Relaxed structures from a DFT study of the bcc Mo(110) / 9 atomic planes of O-terminated monoclinic MoO2(010) / hcp Ru(0001) junction

They can include metastable forms and reference structures, such as a clean host or a free molecule. Learned potentials proposed many of the starting structures, and made any amorphous part.

One of the parted halves (Mo36O72Ru135), relaxed in r2SCAN with the first 54 atoms held:
243
Lattice="11.5232 0 0 -3.6786 14.4293 0 0 0 41" pbc="T T F"
Ru 7.472 0.165 31.359
Ru 0.507 0.699 31.359
Ru 5.066 1.234 31.359
Ru 9.624 1.768 31.359
Ru 2.659 2.302 31.359
Ru 7.218 2.837 31.359
Ru 0.253 3.371 31.359
Ru 4.811 3.906 31.359
Ru 9.37 4.44 31.359
Ru 2.405 4.974 31.359
Ru 6.963 5.509 31.359
Ru -0.002 6.043 31.359
Ru 4.557 6.578 31.359
Ru 9.115 7.112 31.359
Ru 2.15 7.647 31.359
Ru 6.709 8.181 31.359
Ru -0.256 8.715 31.359
Ru 4.302 9.25 31.359
Ru 8.861 9.784 31.359
Ru 1.896 10.319 31.359
Ru 6.454 10.853 31.359
Ru -0.51 11.388 31.359
Ru 4.048 11.922 31.359
Ru -2.917 12.456 31.359
Ru 1.642 12.991 31.359
Ru 6.2 13.525 31.359
Ru -0.765 14.06 31.359
Ru 10.507 0.512 33.506
Ru 3.542 1.046 33.506
Ru 8.1 1.58 33.506
Ru 1.136 2.115 33.506
Ru 5.694 2.649 33.506
Ru 10.252 3.184 33.506
Ru 3.288 3.718 33.506
Ru 7.846 4.252 33.506
Ru 0.881 4.787 33.506
Ru 5.44 5.321 33.506
Ru 9.998 5.856 33.506
Ru 3.033 6.39 33.506
Ru 7.592 6.925 33.506
Ru 0.627 7.459 33.506
Ru 5.185 7.993 33.506
Ru -1.78 8.528 33.506
Ru 2.779 9.062 33.506
Ru 7.337 9.597 33.506
Ru 0.372 10.131 33.506
Ru 4.931 10.665 33.506
Ru -2.034 11.2 33.506
Ru 2.524 11.734 33.506
Ru 7.083 12.269 33.506
Ru 0.118 12.803 33.506
Ru 4.676 13.338 33.506
Ru -2.288 13.872 33.506
Ru 2.27 14.406 33.506
O 9.354 0.218 16.215
O 1.652 3.017 16.321
O 7.139 3.516 16.269
O 4.044 7.788 16.401
O 0.938 12.54 16.407
O -1.799 7.614 16.562
O 8.108 10.04 16.555
O 2.408 0.19 16.869
O 4.979 5.139 16.871
O 1.831 9.816 16.918
O 6.257 12.055 16.867
O -0.92 4.848 17.106
Mo 0.895 4.14 17.585
Mo 6.598 4.32 17.636
Mo 0.278 13.792 17.647
Mo 6.116 13.837 17.615
Mo 3.391 9.027 17.668
Mo 2.182 1.845 17.772
Mo 4.731 6.72 17.815
Mo 1.619 11.484 17.843
Mo -1.015 6.698 17.945
Mo -2.279 9.067 17.863
Mo 7.588 11.226 17.887
Mo 10.066 3.089 18.099
O 6.633 6.23 18.333
O 7.917 13.162 18.317
O 4.006 1.293 18.388
O 0.854 6.135 18.411
O 3.479 10.928 18.439
O 9.995 1.188 18.524
O 2.649 3.63 18.536
O -2.04 10.927 18.494
O 8.304 3.814 18.609
O -0.498 8.49 18.604
O 5.185 8.494 18.556
O 2.064 13.231 18.558
O 5.515 3.584 19.025
O 4.86 13.348 18.979
O 8.019 8.449 19.133
O -0.788 13.286 19.143
O 1.126 1.214 19.203
O 3.637 6.044 19.151
O 2.337 8.466 19.158
O 6.375 10.768 19.222
O 6.732 1.124 19.293
O 9.408 6.098 19.308
O 0.572 10.86 19.254
O -0.115 3.792 19.396
Mo 5.102 1.917 20.041
Mo 3.812 4.103 20.109
Mo 1.88 6.792 20.109
Mo 7.572 6.785 20.139
Mo 4.523 11.629 20.072
Mo 3.236 13.84 20.129
Mo 10.878 1.934 20.162
Mo 6.3 8.907 20.181
Mo 0.672 8.974 20.235
Mo -1.184 11.644 20.176
Mo -2.506 13.776 20.152
Mo 9.506 4.201 20.251
O 10.957 0.007 20.832
O 5.075 0.059 20.848
O 3.303 2.405 20.847
O 1.975 4.907 20.886
O 7.645 4.902 20.926
O 5.792 7.146 20.913
O -1.153 9.703 20.927
O 4.505 9.743 20.911
O -3.02 12.041 20.906
O 9.144 2.428 21.032
O 2.823 12.079 20.973
O 0.185 7.26 21.064
O 4.873 4.827 21.538
O 2.237 0.07 21.614
O 8.039 0.054 21.626
O 6.194 2.433 21.581
O 3.03 7.251 21.622
O 8.763 7.292 21.633
O 7.436 9.642 21.56
O 5.676 12.05 21.573
O 0.494 2.423 21.679
O -0.933 4.93 21.738
O 1.708 9.709 21.694
O -0.067 12.125 21.661
Mo 0.992 4.159 22.443
Mo 9.212 9.049 22.441
Mo 6.617 4.13 22.505
Mo 7.415 11.48 22.497
Mo 0.348 13.887 22.538
Mo 7.916 1.909 22.566
Mo 2.258 1.953 22.623
Mo 4.749 6.714 22.601
Mo -1.046 6.832 22.647
Mo 3.479 8.936 22.551
Mo 1.671 11.714 22.605
Mo 6.04 13.684 22.68
O 4.167 1.41 23.01
O 2.909 3.788 22.983
O 5.396 8.536 22.992
O -2.189 10.986 22.989
O 9.917 1.154 23.094
O 8.483 3.789 23.1
O 2.258 13.642 23.054
O 6.609 6.084 23.209
O 7.953 13.3 23.244
O 0.892 6.089 23.263
O -0.498 8.764 23.339
O 3.504 10.928 23.261
Ru 5.482 5.288 24.722
Ru 0.425 10.168 24.844
Ru 7.082 12.304 24.849
Ru 3.532 1.024 24.854
Ru 1.096 2.154 24.941
Ru 5.733 2.634 24.915
Ru 0.846 4.834 24.904
Ru 7.593 6.947 24.916
Ru 5.19 8.077 24.927
Ru -1.81 8.493 24.884
Ru 7.359 9.615 24.895
Ru 0.154 12.73 24.933
Ru -2.27 13.907 24.905
Ru 10.475 0.617 24.996
Ru 8.077 1.553 25.027
Ru 10.27 3.233 25.041
Ru 3.269 3.737 24.953
Ru 7.877 4.184 24.996
Ru 9.998 5.841 24.977
Ru 3.067 6.412 24.976
Ru 2.727 9.026 24.969
Ru 4.941 10.744 24.985
Ru -2.037 11.18 24.976
Ru 2.541 11.67 25.009
Ru 4.698 13.37 24.972
Ru 2.295 14.32 24.96
Ru 0.67 7.412 25.053
Ru 0.53 0.696 27.025
Ru 2.647 2.306 27.033
Ru 7.179 2.831 27.048
Ru 4.811 3.901 27.007
Ru 2.414 4.971 27.05
Ru 6.954 5.532 27.048
Ru 4.55 6.56 27.05
Ru 9.098 7.104 27.032
Ru 6.716 8.18 27.015
Ru 8.853 9.776 27.017
Ru 6.463 10.865 27.031
Ru -0.507 11.36 27.037
Ru -2.909 12.478 27.032
Ru -0.775 14.042 27.028
Ru 7.448 0.15 27.106
Ru 5.057 1.232 27.063
Ru 9.638 1.786 27.115
Ru 0.244 3.382 27.097
Ru 9.373 4.439 27.134
Ru -0.017 6.047 27.125
Ru 2.168 7.65 27.079
Ru -0.241 8.717 27.094
Ru 4.307 9.268 27.059
Ru 1.871 10.317 27.075
Ru 4.085 11.928 27.114
Ru 1.628 12.997 27.074
Ru 6.182 13.537 27.08
Ru 10.519 0.513 29.222
Ru 3.535 1.041 29.192
Ru 8.096 1.581 29.216
Ru 1.139 2.113 29.213
Ru 5.682 2.649 29.214
Ru 10.251 3.187 29.246
Ru 3.294 3.719 29.219
Ru 7.836 4.256 29.217
Ru 0.891 4.786 29.213
Ru 5.439 5.315 29.182
Ru 9.989 5.858 29.24
Ru 3.039 6.388 29.22
Ru 7.59 6.933 29.223
Ru 0.631 7.464 29.229
Ru 5.192 7.996 29.208
Ru -1.783 8.528 29.194
Ru 2.781 9.059 29.22
Ru 7.338 9.59 29.199
Ru 0.366 10.133 29.219
Ru 4.94 10.664 29.229
Ru -2.036 11.201 29.219
Ru 2.528 11.734 29.211
Ru 7.089 12.269 29.193
Ru 0.112 12.788 29.21
Ru 4.674 13.346 29.238
Ru -2.284 13.872 29.213
Ru 2.263 14.411 29.228

One of the parted halves (Mo36O72Ru135, net moment 1.2 μB), relaxed in r2SCAN with the first 54 atoms held:
243
Lattice="11.5232 0 0 -3.6786 14.4293 0 0 0 41" pbc="T T F"
Ru 7.472 0.165 31.359
Ru 0.507 0.699 31.359
Ru 5.066 1.234 31.359
Ru 9.624 1.768 31.359
Ru 2.659 2.302 31.359
Ru 7.218 2.837 31.359
Ru 0.253 3.371 31.359
Ru 4.811 3.906 31.359
Ru 9.37 4.44 31.359
Ru 2.405 4.974 31.359
Ru 6.963 5.509 31.359
Ru -0.002 6.043 31.359
Ru 4.557 6.578 31.359
Ru 9.115 7.112 31.359
Ru 2.15 7.647 31.359
Ru 6.709 8.181 31.359
Ru -0.256 8.715 31.359
Ru 4.302 9.25 31.359
Ru 8.861 9.784 31.359
Ru 1.896 10.319 31.359
Ru 6.454 10.853 31.359
Ru -0.51 11.388 31.359
Ru 4.048 11.922 31.359
Ru -2.917 12.456 31.359
Ru 1.642 12.991 31.359
Ru 6.2 13.525 31.359
Ru -0.765 14.06 31.359
Ru 10.507 0.512 33.506
Ru 3.542 1.046 33.506
Ru 8.1 1.58 33.506
Ru 1.136 2.115 33.506
Ru 5.694 2.649 33.506
Ru 10.252 3.184 33.506
Ru 3.288 3.718 33.506
Ru 7.846 4.252 33.506
Ru 0.881 4.787 33.506
Ru 5.44 5.321 33.506
Ru 9.998 5.856 33.506
Ru 3.033 6.39 33.506
Ru 7.592 6.925 33.506
Ru 0.627 7.459 33.506
Ru 5.185 7.993 33.506
Ru -1.78 8.528 33.506
Ru 2.779 9.062 33.506
Ru 7.337 9.597 33.506
Ru 0.372 10.131 33.506
Ru 4.931 10.665 33.506
Ru -2.034 11.2 33.506
Ru 2.524 11.734 33.506
Ru 7.083 12.269 33.506
Ru 0.118 12.803 33.506
Ru 4.676 13.338 33.506
Ru -2.288 13.872 33.506
Ru 2.27 14.406 33.506
O 9.41 0.247 16.197
O 7.167 3.592 16.235
O 1.675 3.075 16.32
O 4.017 7.793 16.395
O 0.912 12.524 16.407
O -1.83 7.639 16.576
O 8.124 10.057 16.555
O 2.4 0.202 16.847
O 6.261 12.059 16.847
O 4.963 5.174 16.851
O 1.801 9.842 16.918
O -0.931 4.871 17.1
Mo 0.891 4.176 17.58
Mo 6.588 4.358 17.61
Mo 0.264 13.809 17.634
Mo 6.126 13.842 17.599
Mo 2.182 1.869 17.744
Mo 3.377 9.047 17.656
Mo 4.73 6.75 17.816
Mo -2.285 9.087 17.876
Mo 7.595 11.245 17.885
Mo 1.608 11.501 17.852
Mo -1.014 6.723 17.95
Mo 10.066 3.111 18.088
O 6.627 6.253 18.322
O 7.912 13.18 18.322
O 4.01 1.31 18.36
O 0.852 6.164 18.408
O 3.47 10.95 18.402
O 9.998 1.225 18.527
O 2.646 3.673 18.526
O 5.19 8.525 18.528
O -2.036 10.955 18.483
O 2.063 13.253 18.538
O 8.318 3.834 18.6
O -0.495 8.528 18.593
O 5.503 3.618 19.005
O 4.867 13.362 18.96
O 3.643 6.074 19.141
O 8.014 8.465 19.139
O 1.113 1.27 19.213
O 2.326 8.498 19.171
O 6.388 10.783 19.211
O -0.811 13.325 19.151
O 6.739 1.151 19.275
O 9.42 6.104 19.324
O 0.575 10.885 19.263
O -0.116 3.817 19.391
Mo 5.104 1.931 20.021
Mo 3.799 4.128 20.086
Mo 1.881 6.803 20.104
Mo 7.584 6.778 20.132
Mo 4.534 11.62 20.051
Mo -2.52 13.822 20.137
Mo 3.233 13.874 20.111
Mo 10.887 1.961 20.161
Mo 6.287 8.931 20.184
Mo 0.657 9.001 20.247
Mo -1.186 11.656 20.188
Mo 9.515 4.217 20.256
O 10.961 0.031 20.825
O 5.068 0.072 20.841
O 3.315 2.427 20.841
O 1.967 4.929 20.879
O 7.661 4.896 20.938
O 5.79 7.173 20.909
O -1.174 9.712 20.937
O 4.504 9.744 20.919
O -3.014 12.054 20.909
O 9.154 2.444 21.037
O 2.823 12.113 20.953
O 0.188 7.281 21.076
O 4.885 4.848 21.531
O 2.25 0.106 21.639
O 8.046 0.073 21.625
O 6.202 2.441 21.569
O 3.031 7.264 21.629
O 7.437 9.66 21.558
O 5.699 12.06 21.583
O 0.505 2.435 21.675
O -0.933 4.944 21.744
O 8.775 7.303 21.668
O 1.714 9.74 21.705
O -0.058 12.149 21.659
Mo 1 4.174 22.434
Mo 6.615 4.136 22.491
Mo 9.206 9.06 22.455
Mo 7.425 11.495 22.489
Mo 0.365 13.914 22.518
Mo 7.916 1.912 22.563
Mo 2.278 1.964 22.624
Mo 4.752 6.723 22.596
Mo 3.473 8.947 22.558
Mo 1.687 11.743 22.592
Mo -1.042 6.84 22.662
Mo 6.029 13.685 22.684
O 4.19 1.439 23.014
O 2.915 3.807 22.976
O 5.392 8.545 23.001
O -2.179 11.001 22.993
O 2.273 13.666 23.048
O 9.91 1.156 23.097
O 8.48 3.789 23.104
O 6.611 6.089 23.206
O 7.949 13.314 23.249
O 0.9 6.088 23.269
O -0.498 8.779 23.345
O 3.511 10.956 23.253
Ru 5.484 5.292 24.715
Ru 3.527 1.018 24.838
Ru 0.423 10.169 24.848
Ru 7.084 12.302 24.848
Ru 1.096 2.152 24.942
Ru 5.733 2.63 24.906
Ru 3.268 3.74 24.947
Ru 0.851 4.84 24.918
Ru 7.591 6.945 24.918
Ru 5.193 8.079 24.934
Ru -1.808 8.494 24.889
Ru 7.361 9.616 24.891
Ru 0.155 12.733 24.936
Ru -2.276 13.905 24.918
Ru 10.478 0.62 25.001
Ru 8.079 1.554 25.026
Ru 10.272 3.234 25.041
Ru 7.879 4.186 24.998
Ru 9.999 5.843 24.971
Ru 3.072 6.411 24.973
Ru 2.728 9.026 24.967
Ru 4.941 10.744 24.987
Ru -2.037 11.182 24.98
Ru 2.543 11.662 24.996
Ru 4.701 13.371 24.97
Ru 2.296 14.321 24.96
Ru 0.671 7.415 25.054
Ru 0.531 0.696 27.03
Ru 2.649 2.305 27.031
Ru 7.178 2.832 27.045
Ru 4.811 3.899 27.001
Ru 2.416 4.971 27.047
Ru 6.955 5.531 27.048
Ru 4.55 6.56 27.05
Ru 9.098 7.103 27.033
Ru 6.718 8.181 27.018
Ru 8.853 9.777 27.019
Ru 6.464 10.865 27.031
Ru -0.504 11.362 27.036
Ru -2.908 12.477 27.037
Ru -0.773 14.043 27.03
Ru 7.448 0.149 27.103
Ru 5.058 1.232 27.06
Ru 9.638 1.786 27.115
Ru 0.244 3.382 27.096
Ru 9.373 4.439 27.135
Ru -0.017 6.049 27.126
Ru 2.17 7.649 27.084
Ru -0.24 8.718 27.094
Ru 4.308 9.267 27.06
Ru 1.872 10.316 27.074
Ru 4.084 11.928 27.115
Ru 1.628 12.997 27.071
Ru 6.183 13.538 27.078
Ru 10.519 0.513 29.222
Ru 3.536 1.041 29.19
Ru 8.095 1.582 29.215
Ru 1.14 2.114 29.213
Ru 5.682 2.649 29.213
Ru 10.251 3.187 29.246
Ru 3.295 3.72 29.218
Ru 7.836 4.256 29.218
Ru 0.892 4.786 29.213
Ru 5.439 5.313 29.181
Ru 9.989 5.858 29.239
Ru 3.04 6.388 29.22
Ru 7.59 6.933 29.223
Ru 0.631 7.463 29.229
Ru 5.193 7.996 29.209
Ru -1.783 8.528 29.196
Ru 2.781 9.059 29.22
Ru 7.339 9.591 29.2
Ru 0.366 10.133 29.219
Ru 4.94 10.665 29.228
Ru -2.035 11.201 29.219
Ru 2.528 11.734 29.21
Ru 7.089 12.268 29.193
Ru 0.113 12.789 29.21
Ru 4.675 13.347 29.238
Ru -2.284 13.872 29.214
Ru 2.263 14.411 29.227

One of the parted halves (Mo151O72), relaxed in r2SCAN with the first 46 atoms held:
223
Lattice="11.5232 0 0 -3.6786 14.4293 0 0 0 41" pbc="T T F"
Mo 9.94 0.314 6.5
Mo 6.774 0.941 6.5
Mo 3.608 1.568 6.5
Mo 0.442 2.196 6.5
Mo 8.799 2.823 6.5
Mo 5.633 3.45 6.5
Mo 2.467 4.078 6.5
Mo -0.699 4.705 6.5
Mo 7.659 5.333 6.5
Mo 4.493 5.96 6.5
Mo 1.327 6.587 6.5
Mo -1.839 7.215 6.5
Mo 6.518 7.842 6.5
Mo 3.352 8.469 6.5
Mo 0.186 9.097 6.5
Mo 8.543 9.724 6.5
Mo 5.377 10.351 6.5
Mo 2.211 10.979 6.5
Mo -0.955 11.606 6.5
Mo 7.402 12.234 6.5
Mo 4.236 12.861 6.5
Mo 1.07 13.488 6.5
Mo -2.096 14.116 6.5
Mo 0 0 8.702
Mo 8.357 0.627 8.702
Mo 5.191 1.255 8.702
Mo 2.025 1.882 8.702
Mo 10.382 2.509 8.702
Mo 7.216 3.137 8.702
Mo 4.05 3.764 8.702
Mo 0.884 4.392 8.702
Mo 9.242 5.019 8.702
Mo 6.076 5.646 8.702
Mo 2.91 6.274 8.702
Mo -0.256 6.901 8.702
Mo 8.101 7.528 8.702
Mo 4.935 8.156 8.702
Mo 1.769 8.783 8.702
Mo -1.397 9.41 8.702
Mo 6.96 10.038 8.702
Mo 3.794 10.665 8.702
Mo 0.628 11.293 8.702
Mo -2.538 11.92 8.702
Mo 5.819 12.547 8.702
Mo 2.653 13.175 8.702
Mo -0.513 13.802 8.702
Mo 9.929 0.335 10.908
Mo 6.759 0.955 10.929
Mo 3.601 1.547 10.924
Mo 0.422 2.206 10.906
Mo 8.789 2.831 10.927
Mo 5.624 3.45 10.932
Mo 2.457 4.056 10.913
Mo -0.698 4.705 10.908
Mo 7.673 5.333 10.926
Mo 4.493 5.946 10.902
Mo 1.332 6.571 10.908
Mo -1.821 7.214 10.887
Mo 6.535 7.834 10.903
Mo 3.357 8.453 10.895
Mo 0.198 9.095 10.902
Mo 8.561 9.737 10.886
Mo 5.388 10.358 10.892
Mo 2.203 10.963 10.886
Mo -0.958 11.609 10.888
Mo 7.4 12.257 10.883
Mo 4.22 12.872 10.91
Mo 1.064 13.479 10.913
Mo -2.1 14.133 10.906
Mo 11.455 0.038 13.106
Mo 10.344 2.562 13.137
Mo 4.055 3.716 13.117
Mo 0.891 4.374 13.13
Mo 9.261 5.083 13.12
Mo 2.916 6.234 13.113
Mo -0.192 6.885 13.093
Mo 8.12 7.608 13.118
Mo 4.998 8.134 13.054
Mo 1.782 8.754 13.121
Mo -1.347 9.401 13.061
Mo 6.957 10.102 13.068
Mo 3.835 10.616 13.091
Mo 0.633 11.268 13.125
Mo -2.534 11.939 13.088
Mo 5.77 12.612 13.092
Mo 2.651 13.138 13.076
Mo -0.563 13.755 13.108
Mo 8.292 0.67 13.161
Mo 5.175 1.227 13.197
Mo 2.007 1.862 13.154
Mo 7.191 3.159 13.194
Mo 6.111 5.637 13.151
Mo 4.646 6.011 15.164
Mo -1.721 7.345 15.239
Mo 3.468 8.362 15.209
Mo 8.548 9.857 15.225
Mo 5.381 10.318 15.189
Mo -1.047 11.519 15.244
Mo 9.883 0.514 15.339
Mo 3.431 1.37 15.255
Mo 8.582 3.071 15.348
Mo 2.43 4.044 15.34
Mo -0.697 4.761 15.284
Mo 6.571 7.991 15.293
Mo 0.252 9.086 15.316
Mo 2.331 10.911 15.264
Mo 7.314 12.352 15.255
Mo 4.221 12.822 15.28
Mo 1.18 13.309 15.296
Mo -2.302 14.125 15.292
Mo 6.789 0.8 15.371
Mo 0.355 2.231 15.408
Mo 7.751 5.528 15.4
Mo 1.425 6.542 15.412
Mo 5.483 3.474 15.509
O 3.751 2.892 16.527
O 6.996 2.43 16.606
O 5.761 11.85 16.632
O 4.615 14.356 16.583
O -0.011 12.301 16.8
O 2.519 0.274 16.899
O 4.963 5.021 16.919
O 8.768 6.979 16.93
O 2.825 7.367 16.908
O 7.451 9.442 16.883
O 1.6 9.874 16.888
O -0.999 4.853 17.25
Mo 6.826 4.277 17.521
Mo 1.002 4.419 17.528
Mo -2.165 8.926 17.585
Mo 3.528 9.171 17.64
Mo 2.189 2.122 17.693
Mo -0.84 6.818 17.692
Mo 4.762 6.964 17.672
Mo 7.608 11.509 17.667
Mo 6.354 13.726 17.656
Mo 0.598 13.998 17.732
Mo 1.753 11.782 17.762
Mo 10.384 2.871 17.854
O 8.493 3.624 18.425
O 6.621 6.18 18.523
O -2.185 10.86 18.531
O 10.142 1.066 18.627
O 2.581 3.797 18.649
O 0.921 6.209 18.641
O -0.434 8.518 18.614
O 5.265 8.622 18.578
O 3.512 11.038 18.593
O 8.018 13.225 18.611
O 4.183 1.328 18.681
O 2.245 13.427 18.718
O -0.668 13.336 19.14
O 5.041 13.401 19.088
O 5.561 3.79 19.161
O 3.77 6.151 19.244
O 8.23 8.567 19.201
O 2.45 8.656 19.227
O 0.633 10.927 19.2
O 6.4 10.919 19.183
O 1.272 1.294 19.268
O 9.525 6.069 19.317
O -0.096 3.825 19.363
O 6.908 1.319 19.467
Mo 9.544 4.155 19.991
Mo 7.693 6.86 19.964
Mo -1.146 11.645 19.992
Mo 4.66 11.704 20.033
Mo 5.222 2.104 20.081
Mo 3.822 4.247 20.061
Mo 2.003 6.935 20.056
Mo 6.484 9.041 20.057
Mo 0.733 9.052 20.102
Mo -2.344 13.824 20.116
Mo 11.001 2.026 20.176
Mo 3.418 13.953 20.153
O 7.759 4.993 20.962
O 2.003 5.081 21.039
O -1.059 9.762 21.008
O 4.731 9.818 21.02
O 11.14 0.126 21.081
O 5.304 0.176 21.112
O 3.505 2.541 21.093
O 9.236 2.49 21.069
O 6.057 7.368 21.077
O -2.805 12.157 21.081
O 3 12.22 21.091
O 0.335 7.393 21.162
O 0.045 12.118 21.515
O 5.87 12.207 21.535
O 2.383 0.062 21.676
O -1.068 4.855 21.697
O 4.804 4.888 21.694
O 8.859 7.322 21.652
O 3.166 7.39 21.685
O 7.499 9.698 21.732
O 8.126 0.072 21.821
O 0.619 2.593 21.8
O 6.274 2.589 21.772
O 1.772 9.744 21.753
Mo 6.62 4.428 22.349
Mo -2.156 9.091 22.347
Mo 0.811 4.518 22.357
Mo -0.886 6.705 22.385
Mo 4.952 6.729 22.42
Mo 3.64 9.194 22.42
Mo 1.818 11.706 22.437
Mo 0.55 13.792 22.381
Mo 6.277 13.96 22.416
Mo 7.594 11.6 22.513
Mo 2.538 1.943 22.571
Mo 8.157 2.054 22.593
O 9.713 1.199 23.313
O -2.413 10.752 23.301
O 3.397 10.785 23.342
O 2.201 3.6 23.352
O 3.654 1 23.6
O 6.147 5.76 23.644
O 7.551 3.35 23.738
O 0.245 5.671 23.681
O -1.37 8.118 23.708
O 4.4 8.154 23.728
O 1.769 13.157 23.722
O 6.896 12.811 23.793

One of the parted halves (Mo151O72, net moment 6.8 μB), relaxed in r2SCAN with the first 46 atoms held:
223
Lattice="11.5232 0 0 -3.6786 14.4293 0 0 0 41" pbc="T T F"
Mo 9.94 0.314 6.5
Mo 6.774 0.941 6.5
Mo 3.608 1.568 6.5
Mo 0.442 2.196 6.5
Mo 8.799 2.823 6.5
Mo 5.633 3.45 6.5
Mo 2.467 4.078 6.5
Mo -0.699 4.705 6.5
Mo 7.659 5.333 6.5
Mo 4.493 5.96 6.5
Mo 1.327 6.587 6.5
Mo -1.839 7.215 6.5
Mo 6.518 7.842 6.5
Mo 3.352 8.469 6.5
Mo 0.186 9.097 6.5
Mo 8.543 9.724 6.5
Mo 5.377 10.351 6.5
Mo 2.211 10.979 6.5
Mo -0.955 11.606 6.5
Mo 7.402 12.234 6.5
Mo 4.236 12.861 6.5
Mo 1.07 13.488 6.5
Mo -2.096 14.116 6.5
Mo 0 0 8.702
Mo 8.357 0.627 8.702
Mo 5.191 1.255 8.702
Mo 2.025 1.882 8.702
Mo 10.382 2.509 8.702
Mo 7.216 3.137 8.702
Mo 4.05 3.764 8.702
Mo 0.884 4.392 8.702
Mo 9.242 5.019 8.702
Mo 6.076 5.646 8.702
Mo 2.91 6.274 8.702
Mo -0.256 6.901 8.702
Mo 8.101 7.528 8.702
Mo 4.935 8.156 8.702
Mo 1.769 8.783 8.702
Mo -1.397 9.41 8.702
Mo 6.96 10.038 8.702
Mo 3.794 10.665 8.702
Mo 0.628 11.293 8.702
Mo -2.538 11.92 8.702
Mo 5.819 12.547 8.702
Mo 2.653 13.175 8.702
Mo -0.513 13.802 8.702
Mo 9.929 0.336 10.909
Mo 6.758 0.954 10.929
Mo 3.6 1.548 10.925
Mo 0.422 2.206 10.907
Mo 8.789 2.832 10.929
Mo 5.624 3.449 10.93
Mo 2.459 4.057 10.914
Mo -0.695 4.703 10.907
Mo 7.674 5.333 10.923
Mo 4.492 5.945 10.901
Mo 1.332 6.57 10.909
Mo -1.82 7.213 10.887
Mo 6.535 7.836 10.901
Mo 3.355 8.452 10.895
Mo 0.198 9.096 10.902
Mo 8.562 9.738 10.886
Mo 5.387 10.359 10.892
Mo 2.202 10.963 10.886
Mo -0.957 11.61 10.89
Mo 7.401 12.257 10.884
Mo 4.22 12.872 10.91
Mo 1.064 13.48 10.912
Mo -2.1 14.132 10.907
Mo 4.999 8.134 13.05
Mo 11.455 0.039 13.107
Mo 10.344 2.563 13.141
Mo 4.054 3.716 13.119
Mo 0.892 4.374 13.13
Mo 9.258 5.084 13.126
Mo 6.105 5.638 13.142
Mo 2.913 6.235 13.115
Mo -0.192 6.883 13.094
Mo 8.118 7.611 13.116
Mo 1.78 8.755 13.124
Mo -1.345 9.398 13.064
Mo 6.956 10.102 13.069
Mo 3.832 10.617 13.09
Mo 0.633 11.272 13.126
Mo -2.533 11.939 13.09
Mo 5.768 12.611 13.091
Mo 2.647 13.137 13.076
Mo -0.564 13.759 13.111
Mo 8.293 0.67 13.162
Mo 5.175 1.228 13.195
Mo 2.009 1.863 13.155
Mo 7.189 3.156 13.191
Mo 4.651 6.013 15.159
Mo -1.722 7.337 15.243
Mo 3.468 8.366 15.206
Mo 8.547 9.854 15.222
Mo 5.381 10.314 15.187
Mo -1.045 11.524 15.247
Mo 9.881 0.514 15.344
Mo 3.438 1.375 15.264
Mo 2.434 4.044 15.344
Mo -0.694 4.758 15.289
Mo 7.76 5.493 15.348
Mo 6.573 7.983 15.289
Mo 0.246 9.093 15.313
Mo 2.332 10.913 15.267
Mo 7.314 12.358 15.255
Mo 4.218 12.823 15.276
Mo 1.177 13.322 15.3
Mo -2.297 14.125 15.292
Mo 6.786 0.807 15.367
Mo 0.355 2.229 15.409
Mo 8.575 3.068 15.36
Mo 1.422 6.536 15.415
Mo 5.494 3.487 15.496
O 3.765 2.904 16.53
O 6.986 2.435 16.611
O 5.749 11.844 16.622
O 4.603 14.357 16.582
O -0.012 12.321 16.799
O 2.518 0.281 16.903
O 4.962 5.034 16.921
O 8.747 6.964 16.921
O 2.814 7.37 16.902
O 7.435 9.431 16.873
O 1.579 9.893 16.893
O -1.01 4.833 17.253
Mo 0.993 4.402 17.534
Mo 6.801 4.271 17.582
Mo -2.181 8.916 17.58
Mo 3.503 9.182 17.637
Mo 2.216 2.13 17.7
Mo -0.859 6.805 17.694
Mo 4.746 6.971 17.69
Mo 7.602 11.49 17.658
Mo 6.333 13.716 17.651
Mo 1.752 11.804 17.764
Mo 0.589 14.014 17.75
Mo 10.368 2.852 17.863
O 8.484 3.588 18.463
O 6.6 6.185 18.525
O -2.199 10.856 18.515
O 10.142 1.046 18.637
O 0.903 6.198 18.625
O -0.455 8.513 18.584
O 5.247 8.634 18.553
O 3.496 11.037 18.591
O 7.995 13.211 18.6
O 4.188 1.342 18.709
O 2.572 3.81 18.66
O 2.22 13.452 18.741
O -0.682 13.332 19.134
O 5.022 13.383 19.096
O 5.544 3.8 19.197
O 3.762 6.158 19.237
O 8.233 8.545 19.197
O 2.446 8.644 19.232
O 0.642 10.94 19.206
O 6.394 10.928 19.166
O 1.277 1.284 19.258
O 9.535 6.034 19.319
O -0.099 3.8 19.364
O 6.905 1.337 19.581
Mo 9.547 4.124 20.011
Mo 7.707 6.836 19.962
Mo 1.987 6.913 20.037
Mo -1.13 11.628 20.002
Mo 4.657 11.682 20.034
Mo 3.81 4.261 20.086
Mo 0.711 9.064 20.097
Mo 6.487 9.058 20.057
Mo -2.378 13.802 20.072
Mo -0.496 1.998 20.178
Mo 5.217 2.107 20.158
Mo 3.415 13.938 20.192
O 7.713 4.986 20.925
O 1.974 5.081 21.033
O -1.064 9.757 21.013
O 4.724 9.789 21.002
O 11.133 0.116 21.109
O 9.281 2.441 21.085
O 3.485 2.554 21.116
O 6.071 7.376 21.072
O -2.806 12.132 21.065
O 2.985 12.218 21.094
O 0.328 7.384 21.152
O 5.326 0.248 21.279
O 2.345 0.036 21.633
O 5.871 12.148 21.562
O 0.06 12.179 21.581
O -1.039 4.831 21.693
O 4.734 4.931 21.718
O 8.861 7.284 21.669
O 3.148 7.365 21.692
O 0.631 2.573 21.826
O 1.743 9.724 21.811
O 7.508 9.671 21.756
O 4.506 14.401 21.825
O 6.25 2.703 21.904
Mo -2.149 9.065 22.349
Mo 0.831 4.511 22.379
Mo 6.628 4.548 22.398
Mo -0.873 6.677 22.386
Mo 4.932 6.755 22.411
Mo 3.645 9.151 22.369
Mo 0.393 13.908 22.372
Mo 6.298 13.906 22.432
Mo 1.859 11.623 22.527
Mo 7.612 11.563 22.536
Mo 2.475 1.914 22.606
Mo 8.159 1.948 22.583
O -2.377 10.719 23.303
O 3.412 10.805 23.301
O 2.231 3.644 23.362
O 7.947 3.74 23.433
O 9.738 1.013 23.451
O 3.381 0.794 23.746
O 0.249 5.664 23.698
O 6.049 5.738 23.706
O -1.368 8.091 23.707
O 4.435 8.19 23.724
O 6.896 12.737 23.82
O 1.181 12.8 23.79
